Relaxed structures from a DFT study of Zn on Mo's site at the 1/2⟨111⟩ edge dislocation in Mo (Im-3m)

They can include metastable forms and reference structures, such as a clean host or a free molecule. Learned potentials proposed many of the starting structures, and made any amorphous part.

The defect in the dipole's cell (Mo608Zn), relaxed in PBEsol with the first 428 atoms held:
609
Lattice="39.4671 0 0 0.48 30.9928 -2.5555 0 0 7.6665" pbc="T T T"
Mo 0.737 15.525 -1.279
Mo 19.166 15.548 -1.276
Mo 3.352 15.666 -1.283
Mo 16.553 15.688 -1.271
Mo 5.978 15.79 -1.285
Mo 13.926 15.808 -1.269
Mo 8.623 15.868 -1.281
Mo 11.278 15.875 -1.274
Mo 3.249 20.169 -1.292
Mo 16.651 20.191 -1.264
Mo 5.921 20.255 -1.288
Mo 8.605 20.305 -1.281
Mo 11.294 20.31 -1.274
Mo 13.979 20.27 -1.267
Mo 3.116 24.606 -1.279
Mo 16.776 24.633 -1.279
Mo 5.853 24.684 -1.278
Mo 8.585 24.732 -1.278
Mo 11.314 24.739 -1.277
Mo 14.043 24.704 -1.277
Mo 39.632 28.833 -1.274
Mo 19.711 28.874 -1.284
Mo 2.982 28.958 -1.275
Mo 16.897 29.002 -1.282
Mo 5.782 29.067 -1.276
Mo 8.563 29.141 -1.276
Mo 14.105 29.103 -1.283
Mo 11.332 29.156 -1.281
Mo 7.921 9.15 -0.061
Mo 0.536 0.027 -0.001
Mo 17.433 0.123 -0.001
Mo 3.369 0.162 -0.002
Mo 6.193 0.287 -0.003
Mo 14.602 0.259 -0.001
Mo 8.998 0.365 -0.001
Mo 11.792 0.355 -0.001
Mo 26 4.092 0.002
Mo 28.751 4.053 -0.001
Mo 31.499 4.063 -0.003
Mo 34.255 4.121 -0.004
Mo 23.237 4.174 0.003
Mo 37.024 4.211 -0.005
Mo 0.342 4.321 -0.009
Mo 20.457 4.281 0.006
Mo 3.151 4.448 -0.015
Mo 17.654 4.41 0.012
Mo 6.005 4.602 -0.018
Mo 14.806 4.567 0.015
Mo 11.882 4.737 0
Mo 8.942 4.756 -0.001
Mo 26.061 8.509 -0.007
Mo 28.769 8.474 -0.003
Mo 31.477 8.481 0.001
Mo 34.185 8.527 0.005
Mo 23.36 8.578 -0.009
Mo 36.887 8.604 0.007
Mo 20.668 8.673 -0.008
Mo 39.581 8.703 0.005
Mo 2.783 8.817 0
Mo 17.996 8.785 -0.003
Mo 15.368 8.926 0.015
Mo 5.402 8.957 -0.021
Mo 10.372 9.237 0.008
Mo 36.768 13.08 0.011
Mo 20.845 13.179 -0.012
Mo 39.395 13.207 0.009
Mo 2.541 13.349 0.006
Mo 18.233 13.32 -0.008
Mo 5.145 13.5 0.004
Mo 15.631 13.474 -0.004
Mo 7.76 13.626 0.002
Mo 13.021 13.609 -0.001
Mo 10.391 13.67 0
Mo 2.426 17.883 -0.013
Mo 18.353 17.864 0.012
Mo 5.066 17.995 -0.012
Mo 15.719 17.981 0.014
Mo 7.724 18.072 -0.007
Mo 10.396 18.096 0.002
Mo 13.065 18.064 0.01
Mo 2.286 22.367 -0.008
Mo 15.813 22.448 0.007
Mo 18.508 22.36 0.006
Mo 4.986 22.452 -0.007
Mo 7.693 22.509 -0.004
Mo 10.401 22.529 0.001
Mo 13.109 22.507 0.004
Mo 2.124 26.756 0.004
Mo 18.688 26.756 -0.007
Mo 4.898 26.854 0.002
Mo 7.657 26.924 0.001
Mo 10.407 26.95 0
Mo 13.156 26.926 -0.003
Mo 15.914 26.857 -0.004
Mo 35.763 30.797 -0.001
Mo 21.696 30.924 -0.001
Mo 38.594 30.931 -0.001
Mo 12.836 9.119 0.058
Mo 4.847 6.682 1.25
Mo 7.726 6.818 1.226
Mo 30.587 1.847 1.276
Mo 25.041 1.926 1.281
Mo 27.819 1.855 1.279
Mo 33.362 1.905 1.274
Mo 22.242 2.038 1.281
Mo 36.157 2.006 1.274
Mo 38.969 2.127 1.272
Mo 19.421 2.17 1.283
Mo 2.33 2.26 1.269
Mo 16.58 2.319 1.285
Mo 5.179 2.408 1.269
Mo 8.033 2.543 1.271
Mo 13.721 2.477 1.281
Mo 10.875 2.571 1.279
Mo 25.12 6.316 1.276
Mo 27.85 6.268 1.276
Mo 30.578 6.262 1.276
Mo 33.309 6.298 1.277
Mo 22.385 6.396 1.278
Mo 36.044 6.367 1.277
Mo 19.643 6.496 1.283
Mo 38.785 6.46 1.275
Mo 2.066 6.567 1.267
Mo 16.886 6.612 1.296
Mo 14.068 6.742 1.31
Mo 11.056 6.852 1.3
Mo 27.882 10.699 1.27
Mo 30.571 10.69 1.277
Mo 33.258 10.725 1.284
Mo 22.534 10.842 1.262
Mo 25.2 10.752 1.264
Mo 35.934 10.801 1.29
Mo 38.594 10.906 1.29
Mo 1.764 11.03 1.288
Mo 19.887 10.957 1.265
Mo 17.268 11.093 1.27
Mo 4.369 11.178 1.281
Mo 14.681 11.264 1.281
Mo 6.945 11.353 1.271
Mo 12.107 11.42 1.286
Mo 9.524 11.462 1.274
Mo 20.036 15.499 1.276
Mo 1.608 15.573 1.275
Mo 17.425 15.642 1.284
Mo 4.225 15.71 1.271
Mo 6.857 15.822 1.271
Mo 14.804 15.772 1.287
Mo 9.509 15.879 1.276
Mo 12.163 15.86 1.284
Mo 1.477 20.097 1.264
Mo 4.138 20.201 1.263
Mo 14.872 20.248 1.29
Mo 17.538 20.157 1.291
Mo 6.814 20.276 1.27
Mo 9.502 20.311 1.276
Mo 12.19 20.302 1.284
Mo 1.288 24.542 1.279
Mo 4.029 24.635 1.277
Mo 17.689 24.604 1.276
Mo 6.765 24.704 1.276
Mo 9.495 24.739 1.278
Mo 12.223 24.732 1.278
Mo 14.953 24.684 1.278
Mo 20.653 28.828 1.27
Mo 1.106 28.876 1.282
Mo 3.917 28.997 1.28
Mo 17.833 28.961 1.272
Mo 6.712 29.097 1.28
Mo 12.255 29.145 1.275
Mo 15.033 29.074 1.272
Mo 9.486 29.154 1.278
Mo 37.95 4.246 2.55
Mo 1.275 4.361 2.545
Mo 4.096 4.495 2.539
Mo 6.971 4.659 2.537
Mo 26.964 8.493 2.55
Mo 21.564 8.639 2.547
Mo 24.26 8.552 2.547
Mo 6.254 9.014 2.521
Mo 8.748 9.203 2.507
Mo 21.718 13.135 2.542
Mo 19.102 13.271 2.546
Mo 0.676 17.796 2.544
Mo 3.303 17.923 2.542
Mo 5.95 18.025 2.544
Mo 3.185 22.398 2.547
Mo 5.887 22.475 2.549
Mo 19.617 26.718 2.547
Mo 1.48 0.072 2.554
Mo 18.378 0.075 2.554
Mo 4.312 0.206 2.554
Mo 15.544 0.216 2.554
Mo 7.13 0.321 2.553
Mo 12.727 0.331 2.556
Mo 9.93 0.373 2.554
Mo 24.16 4.143 2.558
Mo 26.917 4.074 2.557
Mo 29.666 4.051 2.554
Mo 32.417 4.078 2.552
Mo 35.176 4.148 2.552
Mo 21.386 4.243 2.561
Mo 18.592 4.365 2.566
Mo 15.761 4.51 2.57
Mo 12.871 4.684 2.567
Mo 9.923 4.78 2.555
Mo 29.671 8.472 2.554
Mo 32.38 8.492 2.558
Mo 35.087 8.55 2.561
Mo 37.787 8.635 2.562
Mo 1.008 8.739 2.56
Mo 18.882 8.746 2.551
Mo 3.665 8.86 2.552
Mo 16.235 8.876 2.562
Mo 13.665 9.045 2.599
Mo 11.18 9.222 2.593
Mo 37.646 13.12 2.566
Mo 0.801 13.253 2.564
Mo 3.409 13.399 2.561
Mo 16.498 13.422 2.551
Mo 6.015 13.547 2.559
Mo 13.892 13.569 2.553
Mo 8.635 13.652 2.557
Mo 11.269 13.661 2.556
Mo 19.227 17.82 2.566
Mo 16.6 17.945 2.569
Mo 13.952 18.041 2.567
Mo 8.614 18.086 2.55
Mo 11.287 18.092 2.56
Mo 16.712 22.421 2.562
Mo 8.596 22.52 2.553
Mo 11.304 22.526 2.557
Mo 14.012 22.491 2.56
Mo 39.732 26.682 2.562
Mo 3.05 26.791 2.558
Mo 16.837 26.826 2.55
Mo 5.819 26.882 2.557
Mo 8.574 26.938 2.556
Mo 11.323 26.948 2.554
Mo 14.074 26.907 2.552
Mo 36.706 30.841 2.555
Mo 22.642 30.876 2.555
Mo 39.539 30.976 2.555
Mo 28.742 1.844 3.833
Mo 25.969 1.896 3.836
Mo 31.511 1.86 3.83
Mo 34.292 1.935 3.829
Mo 23.177 1.997 3.836
Mo 37.092 2.045 3.829
Mo 20.364 2.124 3.837
Mo 0.443 2.17 3.827
Mo 3.277 2.308 3.824
Mo 17.53 2.267 3.84
Mo 14.674 2.425 3.839
Mo 6.132 2.458 3.825
Mo 8.98 2.568 3.826
Mo 11.822 2.555 3.837
Mo 26.031 6.296 3.831
Mo 28.759 6.262 3.831
Mo 31.488 6.269 3.831
Mo 34.22 6.318 3.832
Mo 23.297 6.366 3.832
Mo 36.957 6.397 3.832
Mo 0.233 6.494 3.828
Mo 20.558 6.461 3.835
Mo 2.987 6.605 3.816
Mo 17.809 6.572 3.845
Mo 5.788 6.724 3.801
Mo 8.73 6.847 3.791
Mo 26.093 10.73 3.821
Mo 28.778 10.691 3.827
Mo 31.467 10.697 3.834
Mo 34.152 10.747 3.842
Mo 23.421 10.809 3.817
Mo 36.823 10.834 3.845
Mo 20.767 10.916 3.819
Mo 39.476 10.945 3.845
Mo 18.138 11.045 3.824
Mo 2.636 11.076 3.842
Mo 5.231 11.236 3.833
Mo 15.54 11.203 3.832
Mo 7.805 11.399 3.826
Mo 12.967 11.376 3.841
Mo 10.387 11.468 3.835
Mo 39.334 15.478 3.833
Mo 2.48 15.62 3.828
Mo 18.296 15.595 3.837
Mo 15.679 15.732 3.841
Mo 5.101 15.752 3.825
Mo 7.739 15.848 3.828
Mo 13.045 15.837 3.841
Mo 10.394 15.881 3.835
Mo 2.362 20.134 3.819
Mo 18.423 20.121 3.846
Mo 5.028 20.23 3.821
Mo 15.762 20.221 3.846
Mo 7.709 20.293 3.827
Mo 10.398 20.313 3.834
Mo 13.085 20.288 3.841
Mo 2.202 24.575 3.833
Mo 18.602 24.572 3.83
Mo 4.942 24.661 3.832
Mo 7.675 24.72 3.832
Mo 10.405 24.741 3.833
Mo 13.133 24.72 3.833
Mo 15.864 24.66 3.832
Mo 38.689 28.789 3.839
Mo 2.045 28.918 3.836
Mo 18.771 28.919 3.827
Mo 4.851 29.034 3.835
Mo 15.964 29.04 3.828
Mo 7.638 29.122 3.835
Mo 13.179 29.128 3.829
Mo 10.409 29.159 3.832
Mo 15.018 6.695 3.86
Mo 12.106 6.833 3.881
Mo 19.324 0.027 5.11
Mo 2.425 0.117 5.11
Mo 5.254 0.248 5.109
Mo 16.488 0.17 5.109
Mo 8.065 0.348 5.109
Mo 13.663 0.298 5.111
Mo 10.86 0.369 5.109
Mo 25.081 4.116 5.113
Mo 27.834 4.061 5.111
Mo 30.582 4.054 5.108
Mo 33.335 4.097 5.107
Mo 22.313 4.207 5.115
Mo 36.099 4.179 5.106
Mo 19.526 4.322 5.119
Mo 38.878 4.283 5.103
Mo 2.211 4.403 5.099
Mo 5.047 4.546 5.093
Mo 16.71 4.458 5.126
Mo 13.843 4.626 5.127
Mo 7.948 4.712 5.099
Mo 10.895 4.772 5.108
Mo 25.16 8.528 5.103
Mo 27.866 8.482 5.106
Mo 30.574 8.474 5.11
Mo 33.283 8.508 5.114
Mo 22.462 8.607 5.102
Mo 35.988 8.576 5.117
Mo 19.774 8.708 5.104
Mo 38.685 8.668 5.117
Mo 1.898 8.776 5.114
Mo 17.114 8.829 5.112
Mo 4.54 8.907 5.101
Mo 14.512 8.981 5.139
Mo 7.095 9.082 5.061
Mo 9.574 9.234 5.087
Mo 22.594 13.093 5.096
Mo 19.972 13.224 5.099
Mo 38.521 13.163 5.121
Mo 1.672 13.3 5.119
Mo 4.277 13.45 5.115
Mo 17.365 13.37 5.104
Mo 14.762 13.523 5.107
Mo 6.886 13.59 5.114
Mo 12.146 13.64 5.111
Mo 9.513 13.667 5.112
Mo 1.55 17.84 5.099
Mo 17.478 17.906 5.124
Mo 4.184 17.96 5.098
Mo 14.837 18.013 5.123
Mo 6.836 18.051 5.101
Mo 9.504 18.094 5.109
Mo 12.177 18.081 5.118
Mo 1.388 22.334 5.103
Mo 4.085 22.426 5.103
Mo 17.611 22.392 5.118
Mo 6.79 22.494 5.105
Mo 9.499 22.527 5.11
Mo 12.207 22.519 5.113
Mo 14.913 22.471 5.117
Mo 1.196 26.72 5.116
Mo 3.974 26.824 5.113
Mo 17.761 26.792 5.105
Mo 6.739 26.905 5.112
Mo 9.491 26.947 5.111
Mo 12.239 26.94 5.108
Mo 14.993 26.884 5.107
Mo 23.587 30.829 5.11
Mo 37.65 30.886 5.111
Mo 20.75 30.972 5.11
Mo 12.011 9.179 5.168
Mo 6.746 6.771 6.35
Mo 29.665 1.842 6.388
Mo 26.895 1.872 6.391
Mo 32.435 1.88 6.385
Mo 24.11 1.959 6.391
Mo 35.223 1.969 6.385
Mo 21.304 2.08 6.392
Mo 38.03 2.085 6.383
Mo 1.385 2.214 6.382
Mo 18.477 2.218 6.394
Mo 4.227 2.357 6.38
Mo 15.628 2.372 6.396
Mo 7.084 2.505 6.384
Mo 12.77 2.521 6.391
Mo 9.927 2.575 6.386
Mo 24.209 6.34 6.387
Mo 26.94 6.28 6.386
Mo 29.668 6.26 6.387
Mo 32.398 6.281 6.387
Mo 35.132 6.341 6.387
Mo 21.472 6.427 6.389
Mo 37.871 6.428 6.387
Mo 1.149 6.53 6.381
Mo 18.727 6.533 6.397
Mo 3.913 6.644 6.367
Mo 15.956 6.653 6.412
Mo 13.098 6.794 6.433
Mo 9.837 6.851 6.375
Mo 26.987 10.712 6.378
Mo 29.674 10.688 6.385
Mo 32.363 10.709 6.392
Mo 24.31 10.779 6.374
Mo 35.044 10.772 6.399
Mo 21.649 10.878 6.373
Mo 37.71 10.868 6.401
Mo 0.888 10.987 6.401
Mo 19.011 11 6.377
Mo 3.505 11.125 6.396
Mo 16.403 11.146 6.383
Mo 6.089 11.297 6.385
Mo 13.826 11.325 6.396
Mo 8.665 11.438 6.381
Mo 11.248 11.452 6.396
Mo 29.683 19.531 -1.281
Mo 27.103 19.627 -1.289
Mo 32.262 19.614 -1.271
Mo 24.534 19.797 -1.28
Mo 34.834 19.772 -1.278
Mo 37.431 19.929 -1.287
Mo 21.935 19.954 -1.271
Mo 0.594 20.058 -1.291
Mo 19.306 20.083 -1.266
Mo 27.99 24.154 -1.32
Mo 25.064 24.305 -1.311
Mo 22.267 24.427 -1.294
Mo 37.086 24.397 -1.262
Mo 19.516 24.538 -1.283
Mo 39.84 24.508 -1.275
Mo 28.261 28.438 -1.284
Mo 31.09 28.428 -1.273
Mo 33.94 28.543 -1.274
Mo 25.408 28.568 -1.284
Mo 22.548 28.731 -1.286
Mo 36.797 28.695 -1.271
Mo 31.342 24.144 -1.236
Mo 34.284 24.282 -1.245
Mo 26.406 21.949 -0.063
Mo 28.787 12.909 -0.005
Mo 31.459 12.918 0.002
Mo 26.121 12.96 -0.014
Mo 34.123 12.976 0.009
Mo 23.473 13.055 -0.015
Mo 28.8 17.341 -0.004
Mo 26.187 17.441 0
Mo 31.435 17.355 -0.002
Mo 34.052 17.464 -0.004
Mo 23.575 17.576 0.001
Mo 36.659 17.607 -0.006
Mo 20.971 17.728 0.008
Mo 39.269 17.751 -0.011
Mo 28.877 21.775 -0.044
Mo 33.799 21.996 0.035
Mo 23.838 22.125 -0.01
Mo 36.4 22.145 0.006
Mo 21.191 22.255 0
Mo 39.064 22.263 -0.007
Mo 30.161 26.202 0.006
Mo 27.232 26.297 -0.011
Mo 33.104 26.349 0.013
Mo 24.318 26.488 -0.018
Mo 35.979 26.51 0.015
Mo 21.485 26.634 -0.013
Mo 38.8 26.642 0.008
Mo 30.145 30.624 -0.001
Mo 27.351 30.665 -0.002
Mo 32.942 30.68 0.001
Mo 24.533 30.781 -0.002
Mo 31.296 21.802 0.107
Mo 26.015 24.261 1.23
Mo 27.909 15.142 1.269
Mo 30.563 15.127 1.277
Mo 25.267 15.228 1.268
Mo 33.212 15.187 1.282
Mo 35.845 15.295 1.282
Mo 22.647 15.358 1.271
Mo 38.462 15.432 1.279
Mo 30.554 19.531 1.275
Mo 27.982 19.602 1.284
Mo 25.393 19.734 1.269
Mo 33.122 19.66 1.287
Mo 35.696 19.831 1.274
Mo 22.806 19.908 1.282
Mo 20.183 20.041 1.288
Mo 38.306 19.973 1.266
Mo 29.07 24.073 1.275
Mo 32.375 24.188 1.325
Mo 35.231 24.321 1.305
Mo 23.193 24.387 1.258
Mo 38.008 24.437 1.287
Mo 20.43 24.504 1.269
Mo 29.203 28.417 1.274
Mo 26.36 28.517 1.271
Mo 32.038 28.453 1.283
Mo 34.895 28.596 1.283
Mo 23.499 28.678 1.27
Mo 37.745 28.743 1.284
Mo 27.007 12.938 2.545
Mo 24.354 13.021 2.54
Mo 37.529 17.656 2.548
Zn 29.685 21.721 2.546
Mo 27.216 21.903 2.468
Mo 24.704 22.071 2.535
Mo 0.487 22.298 2.55
Mo 28.203 26.24 2.549
Mo 25.279 26.429 2.537
Mo 22.423 26.588 2.541
Mo 29.677 12.907 2.552
Mo 32.348 12.932 2.56
Mo 35.005 13.01 2.566
Mo 29.68 17.327 2.553
Mo 27.05 17.389 2.55
Mo 32.313 17.378 2.556
Mo 24.443 17.529 2.555
Mo 34.922 17.51 2.552
Mo 21.839 17.679 2.561
Mo 32.155 21.885 2.642
Mo 34.662 22.047 2.576
Mo 22.074 22.215 2.555
Mo 37.289 22.188 2.554
Mo 19.408 22.326 2.56
Mo 31.137 26.228 2.559
Mo 34.067 26.403 2.574
Mo 36.924 26.556 2.569
Mo 28.284 30.641 2.554
Mo 31.074 30.632 2.556
Mo 25.476 30.736 2.554
Mo 33.879 30.714 2.556
Mo 28.794 15.129 3.828
Mo 31.449 15.137 3.836
Mo 26.148 15.197 3.823
Mo 34.094 15.216 3.839
Mo 23.519 15.311 3.825
Mo 36.718 15.34 3.837
Mo 20.906 15.452 3.83
Mo 28.812 19.536 3.831
Mo 31.384 19.591 3.823
Mo 26.244 19.678 3.82
Mo 33.974 19.713 3.838
Mo 23.671 19.855 3.834
Mo 36.561 19.883 3.825
Mo 21.061 19.999 3.842
Mo 39.184 20.016 3.821
Mo 30.247 24.074 3.829
Mo 26.969 24.203 3.787
Mo 24.119 24.346 3.806
Mo 21.346 24.467 3.822
Mo 38.925 24.474 3.84
Mo 30.147 28.414 3.835
Mo 27.312 28.468 3.826
Mo 32.988 28.496 3.838
Mo 24.452 28.625 3.826
Mo 35.847 28.646 3.84
Mo 21.6 28.78 3.825
Mo 33.328 24.239 3.882
Mo 36.159 24.36 3.853
Mo 28.075 21.815 5.001
Mo 27.896 12.922 5.102
Mo 30.567 12.907 5.11
Mo 25.234 12.985 5.096
Mo 33.235 12.953 5.119
Mo 35.888 13.043 5.121
Mo 30.562 17.337 5.11
Mo 27.926 17.363 5.107
Mo 33.176 17.427 5.106
Mo 25.312 17.48 5.11
Mo 22.708 17.629 5.114
Mo 35.791 17.556 5.106
Mo 38.397 17.704 5.101
Mo 20.1 17.774 5.12
Mo 30.496 21.773 5.14
Mo 25.568 22.018 5.077
Mo 35.526 22.099 5.119
Mo 22.963 22.172 5.104
Mo 38.171 22.227 5.109
Mo 20.298 22.29 5.117
Mo 29.181 26.207 5.103
Mo 32.11 26.279 5.119
Mo 26.241 26.37 5.096
Mo 23.368 26.54 5.094
Mo 35.028 26.459 5.127
Mo 37.864 26.6 5.122
Mo 20.549 26.677 5.1
Mo 29.214 30.627 5.111
Mo 26.414 30.699 5.109
Mo 32.006 30.652 5.111
Mo 34.82 30.754 5.111
Mo 32.965 21.925 5.176
Mo 29.679 15.126 6.385
Mo 27.025 15.16 6.381
Mo 32.334 15.152 6.391
Mo 24.393 15.269 6.379
Mo 34.969 15.255 6.394
Mo 21.776 15.403 6.383
Mo 37.59 15.385 6.391
